Relaxed structures from a DFT study of an O vacancy near the interface of HfO2 on Si(001)

They can include metastable forms and reference structures, such as a clean host or a free molecule. Learned potentials proposed many of the starting structures, and made any amorphous part.

A periodic cell (H4Hf39O89Si104, charge -2), relaxed in r2SCAN:
236
Lattice="10.8885 0 0 0 10.8885 0 -0.3885 -0.5417 31.6355" pbc="T T T"
O 1.248 9.265 0.153
O 1.156 4.081 0.258
Si 7.586 8.318 0.38
Si 0.129 10.445 0.415
Si 5.304 10.65 0.431
Si 2.393 3.032 0.53
Si 7.389 3.127 0.743
Si 5.781 4.928 0.734
Si 10.859 5.142 0.669
Si 2.333 8.163 0.701
Si 1.216 1.264 1.677
Si 9.274 9.425 1.675
Si 6.482 1.272 1.834
Si 9.265 3.974 1.908
Si 3.931 4.055 1.939
Si 6.649 6.74 1.904
Si 3.87 9.446 1.882
Si 1.106 6.686 2
Si 10.674 2.537 3.127
Si 7.956 10.796 3.1
Si 2.497 -0.046 3.182
Si 5.219 8.056 3.225
Si 10.56 8.087 3.193
Si 5.157 2.583 3.276
Si 2.539 5.372 3.29
Si 8.002 5.404 3.289
Si 9.3 1.232 4.528
Si 1.128 3.94 4.529
Si 6.604 9.445 4.524
Si 1.091 9.453 4.515
Si 3.816 1.245 4.635
Si 6.571 3.987 4.563
Si 3.857 6.734 4.634
Si 9.322 6.736 4.657
Si 2.454 2.612 5.944
Si 7.943 2.603 5.886
Si 5.201 5.33 5.939
Si 10.688 5.321 5.916
Si 2.449 8.088 5.907
Si 7.915 8.086 5.936
Si 5.222 10.768 5.91
Si 10.625 10.775 5.91
Si 1.088 1.246 7.279
Si 6.574 1.248 7.273
Si 3.824 3.971 7.303
Si 9.295 3.966 7.252
Si 1.132 6.69 7.293
Si 6.557 6.704 7.278
Si 3.837 9.415 7.261
Si 9.277 9.425 7.303
Si 2.469 -0.12 8.592
Si 7.909 -0.111 8.65
Si 5.19 2.59 8.629
Si 10.623 2.608 8.62
Si 7.93 5.332 8.587
Si 5.167 8.033 8.615
Si 10.629 8.037 8.633
Si 2.474 5.329 8.664
Si 6.564 3.987 9.95
Si 3.803 1.216 9.978
Si 9.276 1.261 9.996
Si 1.082 3.954 10.007
Si 3.843 6.681 10.02
Si 9.263 6.665 9.989
Si 1.13 9.405 9.967
Si 6.518 9.389 9.981
Si 5.131 -0.166 11.327
Si 10.662 -0.112 11.302
Si 2.448 2.569 11.334
Si 7.911 2.643 11.309
Si 5.211 5.302 11.343
Si 2.462 8.042 11.34
Si 7.861 7.997 11.319
Si 10.604 5.313 11.359
Si 6.495 1.271 12.572
Si 9.264 9.391 12.567
Si 1.102 1.221 12.742
Si 3.836 3.915 12.663
Si 1.109 6.668 12.687
Si 9.232 3.977 12.754
Si 6.534 6.645 12.766
Si 3.8 9.36 12.762
Si 7.891 -0.089 13.787
Si 10.571 8.042 13.933
Si 5.162 2.536 14.009
Si 2.505 5.284 13.985
Si 2.448 -0.153 14.121
Si 10.631 2.624 14.073
Si 5.133 7.962 14.133
Si 7.868 5.292 14.177
Si 9.145 1.229 15.248
Si 6.598 9.479 15.184
Si 1.155 3.98 15.411
Si 9.34 6.689 15.418
Si 1.029 9.321 15.38
Si 3.84 1.198 15.476
Si 6.41 3.891 15.479
Si 3.784 6.535 15.539
Si 8.046 8.276 16.516
Si 10.294 10.562 16.505
Si 0.268 5.787 16.626
Si 1.919 7.514 16.577
Si 5.494 -0.003 16.675
Si 7.601 2.277 16.675
Si 2.881 2.986 16.663
Si 4.587 4.652 16.806
O 9.154 9.464 17.228
O 6.564 1.112 17.286
O 6.961 7.584 17.532
H 8.3 2.873 17.849
O 10.666 0.441 17.947
H 2.163 7.904 17.991
O 5 9.971 17.98
O -0.01 5.381 18.179
O 2.56 2.571 18.288
O 4.8 4.641 18.444
Hf 6.032 8.313 19.129
Hf 9.35 10.338 19.293
Hf 1.136 1.526 19.369
O 7.811 9.128 19.48
O 1.76 10.414 19.5
O 3.983 8.03 19.607
O -0.235 2.878 19.743
Hf 3.737 10.173 19.706
O 8.183 0.978 19.917
O 8.698 6.185 19.907
O 4.417 1.217 19.96
Hf 4.096 3.401 20.006
Hf 10.242 4.898 19.966
O 6.146 3.081 20.234
O 10.19 8.822 20.316
O 2.602 4.697 20.498
Hf 6.998 4.985 20.619
O 6.607 7.144 20.631
O 5.574 9.874 20.637
O 10.605 0.45 20.745
Hf 6.349 1.054 20.825
O 8.667 3.832 20.758
O 2.107 2.04 21.049
O 4.956 5.198 21.1
Hf 3.442 6.732 21.136
Hf 8.471 7.919 21.167
Hf 9.351 2.045 21.417
O 0.461 5.353 21.549
Hf 0.942 9.683 21.48
O 1.612 7.747 21.584
O 3.023 10.182 21.631
O 7.686 9.993 21.943
O 4.039 3.051 22.211
O 7.471 1.998 22.279
Hf 1.821 3.885 22.273
O 4.55 7.786 22.32
O 9.224 6.431 22.447
O -0.086 2.898 22.561
O 7.014 4.959 22.593
O 5.328 0.622 22.673
Hf 3.292 1.011 22.698
Hf 5.781 9.247 22.806
O 10.273 8.816 22.859
O 3.117 5.578 22.953
Hf 0.259 6.838 22.995
Hf 5.046 4.621 23.236
O 7.48 8.028 23.228
O 1.165 -0.162 23.273
O 9.392 0.808 23.407
O 2.159 2.346 23.715
Hf 8.716 9.834 23.728
Hf 0.326 1.577 24.106
O 0.948 5.131 24.086
Hf 7.943 6.102 24.071
Hf 6.847 1.572 24.156
O 1.712 7.826 24.345
O 5.928 3.282 24.43
O 3.412 -0.157 24.476
O 5.835 6.06 24.542
O 6.752 10.441 24.452
O 5.056 8.666 24.775
O 10.019 6.733 24.857
Hf 2.676 6.102 24.984
O 3.725 4.362 25.101
Hf 1.743 9.681 25.248
O 8.621 4.498 25.277
O 0.338 2.955 25.563
O 5.244 1.384 25.705
O 8.91 9.692 25.729
O 0.831 0.501 25.812
O 8.08 1.598 25.793
Hf -0.277 4.896 25.801
O 7.745 7.151 25.861
Hf 4.829 10.338 25.937
Hf 5.763 7.325 26.114
Hf 4.486 3.094 26.386
O 3.748 6.935 26.503
O 1.496 5.774 26.596
Hf 9.518 7.857 26.592
O 0.416 8.829 26.706
O 3.096 9.585 26.791
Hf 7.912 3.34 26.925
O 6.052 4.233 26.928
O 6.275 9.241 27.09
O 2.616 2.755 27.344
Hf 8.082 -0.104 27.357
Hf 0.571 1.905 27.376
O 9.889 3.472 27.399
O 9.979 6.08 27.548
O 9.893 0.581 27.872
O 4.575 0.33 27.997
O 7.187 1.72 28.075
O 6.196 6.765 28.117
Hf 2.51 6.772 28.185
O 8.994 8.977 28.23
O 1.507 0.301 28.577
O 3.805 5.312 28.64
Hf -0.006 9.802 28.715
O 4.833 2.973 28.789
O 7.913 4.357 28.791
Hf 5.959 4.926 28.928
Hf 3.161 10.004 28.85
O 1.661 8.542 29.014
O 0.656 3.051 29.1
Hf 10.253 4.715 29.055
O 4.295 8.34 29.139
O 6.98 -0.45 29.239
Hf 2.637 3.662 29.17
O 1.346 5.441 29.223
Hf 6.305 8.494 29.212
Hf 5.722 1.19 29.328
O 7.426 7.309 30.471
O 10.239 10.287 30.528
O 4.401 -0.114 30.612
O 2.817 2.434 30.745
O 5.338 4.848 30.811
H 7.201 2.258 30.883
O 9.824 5.15 30.926
H 2.603 6.953 31.175
O 6.013 8.945 31.541

A periodic cell (H4Hf39O89Si104, charge +1, net moment 1 μB), relaxed in r2SCAN:
236
Lattice="10.8885 0 0 0 10.8885 0 -0.3885 -0.5417 31.6355" pbc="T T T"
O 1.325 9.341 0.158
O 1.187 4.14 0.272
Si 7.64 8.379 0.373
Si 0.157 10.473 0.392
Si 5.363 10.711 0.414
Si 2.403 3.066 0.529
Si 10.863 5.181 0.638
Si 7.446 3.171 0.724
Si 5.83 4.966 0.712
Si 2.391 8.211 0.673
Si 1.234 1.306 1.666
Si 9.325 9.47 1.685
Si 6.535 1.331 1.833
Si 9.3 4.018 1.916
Si 3.973 4.097 1.914
Si 6.695 6.789 1.884
Si 3.928 9.495 1.861
Si 1.137 6.738 1.954
Si 8.01 -0.029 3.101
Si 10.724 2.593 3.134
Si 2.549 0.007 3.162
Si 5.279 8.117 3.214
Si 10.625 8.142 3.189
Si 5.215 2.65 3.271
Si 2.582 5.432 3.257
Si 8.047 5.463 3.285
Si 9.352 1.293 4.527
Si 1.188 4.006 4.516
Si 1.153 9.513 4.504
Si 6.662 9.506 4.515
Si 3.871 1.307 4.613
Si 6.623 4.053 4.56
Si 3.907 6.795 4.605
Si 9.38 6.795 4.642
Si 5.285 -0.052 5.91
Si 10.694 -0.049 5.914
Si 2.521 2.685 5.944
Si 7.999 2.676 5.896
Si 5.261 5.404 5.941
Si 10.753 5.388 5.92
Si 2.512 8.157 5.909
Si 7.982 8.157 5.938
Si 1.157 1.319 7.273
Si 6.636 1.319 7.276
Si 3.895 4.045 7.303
Si 9.362 4.038 7.253
Si 1.197 6.763 7.293
Si 6.625 6.78 7.274
Si 3.903 9.488 7.258
Si 9.346 9.493 7.305
Si 2.541 -0.038 8.612
Si 10.703 2.688 8.64
Si 8.002 5.411 8.607
Si 5.245 8.12 8.634
Si 7.982 -0.036 8.674
Si 5.27 2.674 8.655
Si 2.547 5.41 8.686
Si 10.705 8.117 8.661
Si 3.876 1.307 9.993
Si 9.358 1.341 10.008
Si 1.166 4.031 10.022
Si 6.652 4.067 9.972
Si 9.341 6.741 10.007
Si 3.925 6.77 10.032
Si 1.204 9.492 9.983
Si 6.591 9.472 10.005
Si -0.139 -0.017 11.346
Si 5.212 -0.061 11.373
Si 2.529 2.66 11.388
Si 8.013 2.735 11.357
Si 5.295 5.386 11.377
Si 10.698 5.393 11.402
Si 2.553 8.146 11.375
Si 7.933 8.074 11.36
Si 6.571 1.393 12.608
Si 9.345 9.476 12.582
Si 3.924 4.013 12.705
Si 1.22 6.752 12.705
Si 1.187 1.315 12.796
Si 9.355 4.049 12.808
Si 6.616 6.714 12.803
Si 3.873 9.481 12.802
Si 7.974 0.017 13.829
Si 10.675 8.131 13.963
Si 5.258 2.66 14.108
Si 2.614 5.391 14.073
Si 2.542 -0.019 14.22
Si -0.124 2.719 14.191
Si 7.967 5.353 14.228
Si 5.207 8.06 14.156
Si 6.66 9.571 15.171
Si 9.225 1.318 15.301
Si 9.452 6.751 15.414
Si 1.114 9.41 15.419
Si 1.336 4.071 15.537
Si 3.946 1.349 15.592
Si 6.532 3.99 15.589
Si 3.891 6.674 15.61
Si 8.098 8.322 16.483
Si 10.33 -0.284 16.552
Si 1.987 7.615 16.649
Si 0.342 5.861 16.721
Si 5.539 -0.006 16.762
Si 7.664 2.297 16.788
Si 3.101 3.168 16.938
Si 4.952 5.034 17.059
O 9.183 9.485 17.198
O 6.639 1.097 17.329
O 6.979 7.589 17.367
O 10.625 0.449 17.995
H 8.362 2.862 17.968
O 4.993 9.894 17.961
H 2.192 8.039 18.052
O 0.004 5.427 18.234
O 2.591 2.566 18.415
O 5.556 5.571 18.494
Hf 5.953 8.023 19.046
Hf 9.259 10.249 19.297
Hf 1.076 1.465 19.425
O 7.719 9.008 19.394
O 1.701 10.353 19.499
O 3.899 7.881 19.572
Hf 3.675 9.995 19.72
O 10.617 2.856 19.751
O 8.584 6.142 19.829
O 8.114 0.902 19.87
O 4.355 1.029 19.985
O 5.981 2.988 20.019
Hf 10.127 4.867 19.979
Hf 3.962 3.145 20.291
O 10.112 8.759 20.31
Hf 6.824 4.916 20.428
O 2.511 4.572 20.525
O 8.525 3.765 20.644
O 5.5 9.679 20.613
O 10.54 0.412 20.739
O 6.514 7.08 20.679
Hf 6.282 0.833 20.791
O 2.102 1.976 21.078
O 4.838 5.034 21.098
Hf 3.344 6.606 21.144
Hf 8.372 7.841 21.136
Hf 9.231 2.006 21.374
O 0.361 5.294 21.548
Hf 0.863 9.606 21.479
O 1.535 7.664 21.571
O 2.948 10.062 21.634
O 7.602 9.947 21.883
O 7.324 1.931 22.177
O 4.072 2.857 22.301
Hf 1.666 3.833 22.315
O 4.446 7.66 22.321
O 9.16 6.383 22.395
O 6.934 4.945 22.483
O -0.216 2.84 22.553
O 5.249 0.445 22.652
Hf 3.195 0.86 22.766
Hf 5.69 9.119 22.779
O 10.217 8.771 22.859
O 3.056 5.445 22.952
Hf 0.18 6.793 22.998
O 1.099 -0.214 23.248
Hf 5.049 4.537 23.245
O 7.421 7.977 23.196
O 9.252 0.765 23.366
O 2.042 2.269 23.691
Hf 8.628 9.766 23.704
Hf 7.86 6.026 24
Hf 0.213 1.492 24.093
Hf 6.785 1.496 24.089
O 0.877 5.055 24.059
O 1.656 7.741 24.348
O 6.057 3.275 24.421
O 3.31 -0.257 24.499
O 5.753 6.011 24.507
O 6.688 10.36 24.458
O 9.95 6.675 24.828
O 4.972 8.597 24.759
Hf 2.635 6.002 24.96
O 3.691 4.248 25.103
O 8.563 4.446 25.203
Hf 1.668 9.582 25.28
O 0.262 2.876 25.543
O 5.118 1.356 25.566
O 8.021 1.527 25.74
O 8.896 9.636 25.691
O 0.732 0.409 25.793
Hf 10.527 4.818 25.767
O 7.667 7.08 25.814
Hf 4.8 10.289 25.9
Hf 5.691 7.264 26.101
Hf 4.382 2.997 26.43
O 1.421 5.672 26.55
O 3.676 6.841 26.496
Hf 9.423 7.786 26.565
O 0.367 8.713 26.742
Hf 7.796 3.304 26.816
O 3.067 9.495 26.791
O 5.938 4.207 26.898
O 6.244 9.209 27.048
Hf 8.025 -0.122 27.291
O 9.771 3.392 27.348
Hf 0.482 1.839 27.363
O 2.509 2.709 27.351
O 9.896 6.004 27.502
O 4.503 0.343 27.93
O 9.827 0.507 27.865
O 7.088 1.709 27.979
Hf 2.34 6.681 28.124
O 6.141 6.745 28.108
O 8.903 8.91 28.206
O 1.442 0.232 28.55
O 7.831 4.33 28.732
O 3.679 5.303 28.689
Hf -0.06 9.732 28.689
O 4.741 2.964 28.766
Hf 3.135 9.944 28.81
Hf 5.868 4.902 28.877
Hf 10.081 4.634 29.011
O 1.657 8.479 29.011
O 0.527 2.99 29.091
O 6.953 -0.425 29.184
Hf 2.503 3.638 29.16
O 1.199 5.383 29.183
O 4.404 8.463 29.241
Hf 6.386 8.495 29.169
Hf 5.652 1.178 29.267
O 7.499 7.359 30.485
O 10.207 10.243 30.515
O 4.436 -0.021 30.641
O 2.777 2.43 30.734
O 5.367 4.866 30.797
H 7.274 2.291 30.881
O 9.762 5.115 30.911
H 2.656 6.989 31.155
O 6.096 9.022 31.577

A periodic cell (H4Hf39O89Si104, charge +2), relaxed in r2SCAN:
236
Lattice="10.8885 0 0 0 10.8885 0 -0.3885 -0.5417 31.6355" pbc="T T T"
O 1.326 9.357 0.159
O 1.206 4.156 0.257
Si 7.642 8.375 0.386
Si 0.16 10.489 0.415
Si 5.355 10.698 0.429
Si 2.414 3.076 0.535
Si 7.445 3.18 0.723
Si 5.828 4.974 0.726
Si -0.007 5.191 0.651
Si 2.387 8.222 0.681
Si 1.242 1.321 1.674
Si 9.325 9.479 1.693
Si 6.536 1.336 1.828
Si 9.309 4.023 1.909
Si 3.976 4.109 1.926
Si 6.698 6.794 1.894
Si 3.925 9.496 1.876
Si 1.144 6.749 1.968
Si 8.013 -0.015 3.101
Si 10.73 2.607 3.135
Si 2.555 0.021 3.167
Si 5.286 8.127 3.221
Si 10.63 8.155 3.195
Si 5.222 2.66 3.273
Si 2.592 5.448 3.269
Si 8.061 5.47 3.281
Si 9.358 1.309 4.528
Si 1.192 4.021 4.519
Si 1.161 9.529 4.508
Si 6.667 9.521 4.516
Si 3.878 1.319 4.616
Si 6.636 4.068 4.559
Si 3.918 6.812 4.615
Si 9.386 6.806 4.643
Si 5.294 -0.035 5.905
Si 10.703 -0.03 5.908
Si 2.527 2.7 5.937
Si 8.012 2.697 5.891
Si 5.282 5.427 5.937
Si 10.763 5.405 5.914
Si 2.525 8.178 5.906
Si 7.99 8.172 5.928
Si 1.164 1.338 7.276
Si 6.644 1.34 7.267
Si 3.908 4.065 7.283
Si 9.373 4.06 7.253
Si 1.209 6.782 7.285
Si 6.641 6.807 7.283
Si 3.914 9.511 7.26
Si 9.354 9.51 7.291
Si 2.555 -0.013 8.605
Si 7.992 -0.018 8.645
Si 5.277 2.702 8.627
Si 10.715 2.713 8.633
Si 8.025 5.438 8.602
Si 10.714 8.137 8.633
Si 5.262 8.155 8.632
Si 2.569 5.428 8.655
Si 6.656 4.092 9.95
Si 3.892 1.345 9.98
Si 9.357 1.357 9.986
Si 1.195 4.06 10.007
Si 3.939 6.785 10.009
Si 9.367 6.773 10.006
Si 1.208 9.508 9.961
Si 6.609 9.519 10.008
Si 10.748 -0.003 11.306
Si 8.001 2.747 11.314
Si 7.956 8.111 11.338
Si 2.558 8.152 11.328
Si 5.238 0.013 11.361
Si 2.55 2.691 11.372
Si -0.136 5.43 11.377
Si 5.316 5.418 11.351
Si 9.355 9.512 12.58
Si 1.186 1.331 12.749
Si 6.585 1.458 12.66
Si 3.948 4.053 12.697
Si 9.368 4.068 12.712
Si 1.26 6.787 12.726
Si 3.884 9.506 12.713
Si 6.633 6.755 12.776
Si 7.989 0.051 13.826
Si 10.7 8.17 13.949
Si 2.512 -0.063 14.118
Si 10.708 2.706 14.097
Si 2.703 5.438 14.089
Si 8.04 5.383 14.13
Si 5.211 8.133 14.078
Si 5.283 2.791 14.16
Si 6.659 9.608 15.166
Si 9.226 1.33 15.322
Si 1.218 4.154 15.406
Si 9.481 6.765 15.383
Si 1.123 9.421 15.439
Si 3.99 1.243 15.465
Si 6.688 4.119 15.631
Si 3.972 6.794 15.624
Si 8.076 8.292 16.398
Si 2.499 2.608 16.564
Si 10.3 10.577 16.558
Si 0.331 5.888 16.745
Si 2.009 7.626 16.672
Si 5.543 -0.008 16.774
Si 7.685 2.325 16.822
Si 5.84 5.953 16.979
O 6.849 7.375 17.177
O 9.142 9.437 17.168
O 6.59 1.161 17.313
O 10.549 0.385 18.03
H 8.378 2.825 18.032
O 4.988 9.889 17.962
O 2.251 2.315 18.116
H 2.182 8.043 18.081
O -0.029 5.412 18.239
O 5.695 5.802 18.604
Hf 5.928 8.011 19.185
O 7.715 8.898 19.258
Hf 9.201 10.219 19.307
Hf 0.98 1.405 19.486
O 1.665 10.31 19.517
O 3.884 7.903 19.628
Hf 3.65 10.021 19.712
O 10.561 2.842 19.777
O 8.535 6.128 19.844
O 8.068 0.887 19.874
O 4.342 1.066 19.924
Hf 10.094 4.854 19.994
O 5.994 3.021 20.053
O 10.11 8.738 20.282
Hf 3.992 3.156 20.406
O 2.52 4.547 20.513
Hf 6.842 4.935 20.529
O 5.507 9.695 20.591
O 8.512 3.765 20.719
O 10.487 0.379 20.768
Hf 6.248 0.86 20.789
O 6.517 7.156 20.844
O 2.113 1.991 21.047
O 4.838 5.051 21.145
Hf 3.317 6.607 21.194
Hf 8.426 7.848 21.208
Hf 9.202 1.984 21.416
O 0.358 5.285 21.541
Hf 0.85 9.574 21.484
O 1.522 7.644 21.592
O 2.938 10.062 21.623
O 7.692 9.843 21.811
O 7.293 1.9 22.203
Hf 1.633 3.821 22.323
O 4.105 2.828 22.35
O 9.15 6.342 22.413
O 4.399 7.677 22.37
O 5.228 0.39 22.634
O -0.23 2.828 22.561
O 6.929 4.919 22.557
Hf 3.182 0.808 22.811
O 10.197 8.729 22.828
Hf 5.726 9.079 22.783
O 3.031 5.424 22.967
Hf 0.173 6.768 23.028
O 1.085 -0.226 23.243
Hf 5.036 4.543 23.317
O 7.461 7.974 23.277
O 9.246 0.769 23.374
O 2.03 2.26 23.676
Hf 8.641 9.762 23.736
Hf 0.208 1.482 24.115
Hf 6.788 1.488 24.139
O 0.861 5.038 24.073
Hf 7.869 6.017 24.06
O 1.637 7.732 24.36
O 6.736 10.352 24.384
O 3.289 -0.267 24.53
O 6.014 3.258 24.478
O 5.754 6.023 24.538
O 9.941 6.667 24.849
O 5.004 8.621 24.772
Hf 2.624 6.002 24.994
O 3.691 4.257 25.13
O 8.568 4.427 25.234
Hf 1.648 9.558 25.331
O 5.133 1.317 25.595
O 0.274 2.867 25.558
O 8.905 9.621 25.711
O 0.72 0.395 25.801
O 8.023 1.515 25.764
Hf 10.533 4.806 25.8
O 7.671 7.053 25.871
Hf 4.761 10.273 25.954
Hf 5.699 7.279 26.136
Hf 4.418 2.995 26.444
O 3.677 6.864 26.499
O 1.426 5.677 26.574
Hf 9.424 7.775 26.609
O 0.37 8.696 26.768
O 3.048 9.501 26.828
Hf 7.816 3.298 26.873
O 5.963 4.211 26.918
O 6.245 9.219 27.059
Hf 8.031 -0.131 27.332
Hf 0.502 1.834 27.388
O 2.535 2.702 27.356
O 9.796 3.39 27.372
O 9.906 5.995 27.527
O 9.833 0.51 27.883
O 4.499 0.331 27.97
O 7.091 1.697 28.005
O 6.148 6.752 28.132
Hf 2.372 6.7 28.163
O 8.908 8.915 28.231
O 1.444 0.235 28.567
O 3.706 5.302 28.682
Hf -0.059 9.739 28.733
O 4.759 2.96 28.768
O 7.848 4.321 28.757
Hf 5.885 4.907 28.904
Hf 3.133 9.954 28.883
Hf 10.12 4.636 29.044
O 1.649 8.49 29.043
O 0.558 2.991 29.102
O 6.948 -0.432 29.208
Hf 2.534 3.637 29.17
O 1.228 5.389 29.198
O 4.367 8.419 29.219
Hf 6.362 8.491 29.214
Hf 5.655 1.177 29.304
O 7.494 7.352 30.493
O 10.205 10.269 30.537
O 4.41 -0.06 30.638
O 2.802 2.429 30.741
O 5.358 4.872 30.807
H 7.25 2.302 30.872
O 9.783 5.14 30.923
H 2.652 7.004 31.16
O 6.08 9.007 31.561

A periodic cell (H4Hf39O89Si104, charge +2), relaxed in r2SCAN:
236
Lattice="10.8885 0 0 0 10.8885 0 -0.3885 -0.5417 31.6355" pbc="T T T"
O 1.333 9.34 0.163
O 1.19 4.135 0.284
Si 7.648 8.382 0.371
Si 0.163 10.469 0.386
Si 5.375 10.716 0.413
Si 2.409 3.065 0.523
Si 10.865 5.179 0.634
Si 7.457 3.171 0.722
Si 5.838 4.963 0.707
Si 2.402 8.209 0.666
Si 1.24 1.304 1.659
Si 9.334 9.469 1.684
Si 6.545 1.334 1.835
Si 9.305 4.018 1.917
Si 3.983 4.094 1.91
Si 1.145 6.737 1.947
Si 6.702 6.787 1.879
Si 3.938 9.495 1.855
Si 8.018 -0.03 3.101
Si 10.734 2.591 3.13
Si 2.556 0.005 3.157
Si 5.286 8.115 3.21
Si 10.634 8.141 3.186
Si 5.224 2.651 3.272
Si 2.59 5.431 3.252
Si 8.052 5.462 3.285
Si 9.357 1.296 4.52
Si 1.192 4.008 4.508
Si 1.158 9.516 4.496
Si 6.665 9.507 4.51
Si 3.874 1.309 4.605
Si 6.626 4.057 4.559
Si 3.911 6.798 4.598
Si 9.383 6.799 4.636
Si 5.29 -0.051 5.909
Si 10.7 -0.048 5.914
Si 2.525 2.687 5.943
Si 8.004 2.677 5.897
Si 5.264 5.407 5.941
Si 10.758 5.387 5.918
Si 2.517 8.159 5.908
Si 7.986 8.159 5.939
Si 9.362 4.044 7.246
Si 1.158 1.326 7.267
Si 6.635 1.323 7.27
Si 3.893 4.051 7.296
Si 1.196 6.769 7.285
Si 6.624 6.786 7.27
Si 3.903 9.494 7.252
Si 9.346 9.501 7.299
Si 2.542 -0.034 8.614
Si 10.704 2.693 8.642
Si 8.002 5.415 8.608
Si 5.247 8.126 8.635
Si 7.982 -0.031 8.677
Si 5.27 2.679 8.656
Si 2.547 5.414 8.688
Si 10.706 8.121 8.662
Si 3.872 1.318 9.988
Si 9.354 1.35 10.004
Si 1.162 4.04 10.018
Si 6.646 4.074 9.968
Si 9.337 6.749 10.002
Si 3.921 6.779 10.025
Si 1.201 9.501 9.98
Si 6.587 9.481 10.002
Si 10.746 -0.01 11.35
Si 5.209 -0.053 11.378
Si 2.527 2.667 11.394
Si 8.008 2.742 11.362
Si 5.291 5.394 11.379
Si 10.694 5.4 11.407
Si 7.93 8.081 11.365
Si 2.549 8.152 11.378
Si 6.563 1.404 12.607
Si 9.342 9.483 12.58
Si 3.921 4.024 12.702
Si 1.217 6.758 12.703
Si 1.182 1.324 12.795
Si 9.349 4.058 12.807
Si 6.611 6.722 12.801
Si 3.867 9.491 12.799
Si 7.97 0.025 13.838
Si 10.673 8.139 13.97
Si 5.256 2.672 14.116
Si 2.609 5.398 14.08
Si 2.537 -0.012 14.226
Si -0.132 2.726 14.197
Si 7.959 5.359 14.237
Si 5.2 8.067 14.162
Si 6.648 9.581 15.165
Si 9.217 1.331 15.307
Si 9.445 6.758 15.411
Si 1.11 9.417 15.423
Si 1.327 4.076 15.533
Si 3.939 1.361 15.585
Si 6.525 4.002 15.597
Si 3.884 6.684 15.612
Si 8.087 8.332 16.495
Si 10.322 -0.277 16.558
Si 0.337 5.87 16.733
Si 1.983 7.626 16.659
Si 5.532 -0.001 16.772
Si 7.658 2.307 16.802
Si 3.095 3.179 16.95
Si 4.944 5.049 17.069
O 9.173 9.49 17.189
O 6.631 1.105 17.326
O 6.96 7.593 17.355
O 10.617 0.45 17.996
H 8.354 2.871 17.983
O 4.979 9.896 17.951
H 2.193 8.05 18.059
O 0.003 5.424 18.236
O 2.589 2.566 18.412
O 5.544 5.592 18.495
Hf 5.949 8.011 19.063
Hf 9.256 10.248 19.305
Hf 1.075 1.463 19.438
O 7.722 8.997 19.384
O 1.697 10.351 19.491
O 3.895 7.877 19.57
O 10.614 2.854 19.747
Hf 3.669 9.992 19.725
O 8.579 6.133 19.822
O 8.111 0.902 19.869
O 4.361 1.023 19.98
O 5.985 2.991 20.009
Hf 10.122 4.861 19.989
Hf 3.969 3.14 20.305
O 10.115 8.753 20.303
Hf 6.83 4.908 20.447
O 2.514 4.563 20.527
O 5.503 9.668 20.602
O 10.539 0.408 20.739
O 8.528 3.761 20.662
O 6.517 7.075 20.69
Hf 6.282 0.819 20.795
O 2.106 1.97 21.081
O 4.84 5.028 21.105
Hf 3.339 6.598 21.147
Hf 8.379 7.84 21.141
Hf 9.228 1.997 21.386
O 0.365 5.289 21.548
Hf 0.86 9.597 21.48
O 1.534 7.658 21.57
O 2.945 10.057 21.632
O 7.608 9.937 21.872
O 7.316 1.923 22.179
O 4.082 2.843 22.309
Hf 1.664 3.827 22.32
O 4.442 7.657 22.319
O 9.158 6.371 22.387
O 6.934 4.931 22.493
O 5.246 0.426 22.65
O -0.214 2.834 22.552
Hf 3.194 0.849 22.774
O 10.21 8.762 22.847
Hf 5.692 9.107 22.781
O 3.055 5.44 22.952
Hf 0.178 6.786 22.998
O 1.097 -0.224 23.249
O 7.427 7.973 23.198
Hf 5.047 4.531 23.255
O 9.255 0.761 23.358
O 2.043 2.261 23.692
Hf 8.628 9.764 23.705
Hf 7.862 6.022 24.002
Hf 0.213 1.485 24.096
Hf 6.779 1.492 24.093
O 0.875 5.049 24.057
O 1.65 7.736 24.347
O 6.052 3.272 24.44
O 3.307 -0.269 24.5
O 5.754 6.009 24.505
O 6.694 10.354 24.454
O 9.946 6.67 24.824
O 4.976 8.592 24.756
Hf 2.632 5.999 24.96
O 3.689 4.245 25.099
O 8.563 4.441 25.199
Hf 1.665 9.575 25.283
O 0.261 2.87 25.543
O 5.112 1.345 25.558
O 8.023 1.523 25.734
O 8.905 9.631 25.689
O 0.731 0.402 25.794
Hf 10.526 4.811 25.765
O 7.665 7.074 25.816
Hf 4.799 10.281 25.901
Hf 5.69 7.258 26.102
Hf 4.387 2.994 26.422
O 1.418 5.665 26.547
O 3.673 6.838 26.495
Hf 9.42 7.78 26.565
O 0.369 8.702 26.75
Hf 7.793 3.304 26.812
O 3.068 9.485 26.793
O 5.935 4.211 26.897
O 6.247 9.207 27.045
Hf 8.027 -0.122 27.286
O 2.511 2.707 27.345
O 9.769 3.386 27.347
Hf 0.484 1.835 27.363
O 9.895 5.997 27.499
O 4.501 0.341 27.926
O 9.828 0.502 27.864
O 7.084 1.708 27.968
Hf 2.329 6.676 28.12
O 6.14 6.745 28.108
O 8.899 8.905 28.204
O 1.442 0.227 28.551
O 7.829 4.327 28.731
O 3.676 5.307 28.691
Hf -0.059 9.727 28.684
O 4.74 2.965 28.764
Hf 3.136 9.937 28.806
Hf 5.866 4.902 28.873
Hf 10.077 4.628 29.007
O 1.662 8.474 29.016
O 0.529 2.987 29.09
O 6.957 -0.421 29.181
Hf 2.506 3.637 29.152
O 1.194 5.379 29.183
Hf 6.4 8.497 29.161
Hf 5.649 1.177 29.258
O 4.422 8.481 29.258
O 7.508 7.362 30.486
O 10.207 10.235 30.514
O 4.448 -0.006 30.652
O 2.782 2.432 30.732
O 5.367 4.865 30.797
H 7.296 2.288 30.884
O 9.758 5.107 30.913
H 2.668 6.987 31.151
O 6.112 9.031 31.592
